Relaxed surfaces of Bi2Sn3Te6 (C2/m)

Miller indices refer to the conventional cell with roughly a = 7.7 Å, b = 13.4 Å, c = 7.7 Å, beta = 109.6°. A slab's termination, or an adsorbate's site, needn't be the most stable one. Unless it was free, the lattice is the bulk crystal's, which may come from another functional.

A (10-1) slab (8 Bi, 12 Sn and 24 Te atoms), relaxed in r2SCAN+rVV10:
44
Lattice="8.8557 0 0 0 13.3741 0 0 0 23.9238" pbc="T T F"
Te 6.615 0 7.008
Te 2.178 0 7.159
Sn 4.391 2.427 7.347
Te 2.179 4.477 7.273
Te 6.657 4.495 7.263
Te 2.179 8.897 7.273
Te 6.657 8.879 7.263
Sn 4.391 10.947 7.347
Bi 8.726 2.055 7.424
Bi 8.726 11.319 7.424
Sn 4.242 6.687 7.483
Sn 2.175 4.246 10.199
Bi 6.676 4.552 10.212
Bi 6.676 8.822 10.212
Sn 2.175 9.128 10.199
Sn 2.292 0 10.278
Te 4.446 2.2 10.312
Te 4.446 11.174 10.312
Te 8.775 2.128 10.363
Te 4.388 6.687 10.423
Te 8.775 11.246 10.363
Te 8.85 6.687 10.481
Te 2.153 0 13.443
Te 6.615 0 13.5
Te 6.557 4.487 13.612
Te 2.228 4.559 13.56
Sn 8.711 6.687 13.646
Te 2.228 8.815 13.56
Te 6.557 8.887 13.612
Bi 4.327 2.135 13.712
Sn 8.828 2.441 13.725
Sn 8.828 10.933 13.725
Bi 4.327 11.239 13.712
Sn 6.76 0 16.441
Bi 2.277 4.632 16.5
Bi 2.277 8.742 16.5
Sn 6.612 4.26 16.577
Sn 6.612 9.114 16.577
Te 4.346 2.192 16.66
Te 8.824 2.21 16.651
Te 4.346 11.182 16.66
Te 8.824 11.164 16.651
Te 8.825 6.687 16.765
Te 4.388 6.687 16.916

A (110) slab (4 Bi, 6 Sn and 12 Te atoms), relaxed in r2SCAN+rVV10:
22
Lattice="7.6679 0 0 1.3028 7.6102 0 0 0 26.1713" pbc="T T F"
Te 5.167 2.427 7.272
Sn 7.673 7.408 7.966
Te 1.356 4.358 8.277
Bi 2.784 1.788 8.913
Te 5.223 6.287 9.275
Sn 6.455 3.499 9.758
Te 7.675 0.633 10.463
Bi 2.504 5.378 10.925
Te 3.833 2.597 11.522
Sn 6.453 7.181 11.911
Te 7.727 4.505 12.581
Te 3.849 6.574 13.59
Sn 5.123 3.898 14.26
Te 6.44 0.872 14.649
Bi 1.404 5.701 15.247
Te 2.598 2.835 15.708
Sn 5.121 7.58 16.413
Te 6.353 4.792 16.896
Bi 7.489 1.681 17.258
Te 2.553 6.721 17.895
Sn 3.903 3.671 18.205
Te 5.107 1.041 18.899

A (11-1) slab (8 Bi, 12 Sn and 24 Te atoms), relaxed in r2SCAN+rVV10:
44
Lattice="8.8557 0 0 -4.4724 14.78 0 0 0 25.8461" pbc="T T F"
Sn 2.092 13.497 7.649
Te 2.178 4.058 8.188
Te 6.643 4.074 8.17
Te -0.056 11.573 8.209
Te 4.335 11.617 8.194
Sn 4.396 2.285 9.096
Sn 2.13 9.681 9.124
Bi 0.014 2.238 9.23
Bi -2.309 9.274 9.401
Te 4.355 7.329 9.756
Te -0.055 7.402 10.017
Te 2.214 -0.001 10.116
Te 2.139 14.767 10.256
Bi 6.488 5.464 10.778
Sn 2.209 5.16 10.939
Bi 4.428 12.869 10.935
Sn -0.084 12.582 11.003
Te 4.427 3.324 11.892
Te 2.199 10.648 11.915
Te -0.084 3.34 11.951
Te -2.327 10.631 11.987
Sn 2.133 1.324 12.9
Sn 0.014 8.744 12.947
Te 2.231 6.728 13.895
Te 0.002 14.217 13.859
Te 4.332 14.2 13.932
Te 6.576 6.745 13.954
Sn -2.241 12.266 14.843
Sn -0.062 4.908 14.907
Bi 2.102 11.979 14.911
Bi 4.514 4.604 15.068
Te 4.391 10.081 15.59
Te -0.066 10.069 15.73
Te 2.203 2.666 15.829
Te 6.648 2.74 16.09
Bi 4.456 0.795 16.445
Bi 2.133 7.83 16.616
Sn 0.017 0.388 16.722
Sn -2.249 7.783 16.75
Te -2.269 13.275 17.637
Te -0.031 6.01 17.658
Te 4.359 5.994 17.676
Te 2.195 13.231 17.652
Sn 4.438 11.352 18.198

A (20-1) slab (6 Bi, 9 Sn and 18 Te atoms), relaxed in r2SCAN+rVV10 with the first 14 atoms held:
33
Lattice="9.9212 0 0 0.9069 9.8797 0 0 0 25.8932" pbc="T T F"
Te 0.489 0.446 11.031
Te 7.375 3.751 11.061
Te 4.409 7.001 11.061
Bi 7.501 0.666 11.997
Bi 1.349 7.408 11.997
Te 4.441 1.074 12.933
Te 1.475 4.324 12.933
Te 8.361 7.628 12.963
Sn 1.471 1.342 13.897
Sn 8.516 4.494 13.897
Sn 5.253 8.069 13.897
Te 5.409 4.935 14.832
Te 8.422 1.61 14.862
Te 2.373 8.239 14.862
Te 6.472 5.905 7.272
Bi 6.43 3.129 8.331
Bi 3.703 6.118 8.331
Te 3.569 3.256 8.944
Te 10.383 6.48 9.21
Te 7.402 9.747 9.21
Sn 7.524 6.865 10.113
Sn 3.698 0.084 10.254
Sn 0.422 3.674 10.254
Bi 5.345 1.961 15.986
Bi 2.441 5.143 15.986
Te 9.344 5.446 16.639
Te 6.277 8.807 16.639
Te 2.446 2.232 16.768
Sn 9.13 2.678 17.567
Sn 6.186 5.644 17.586
Sn 3.502 8.847 17.567
Te 6.337 2.808 18.613
Te 3.376 6.054 18.613
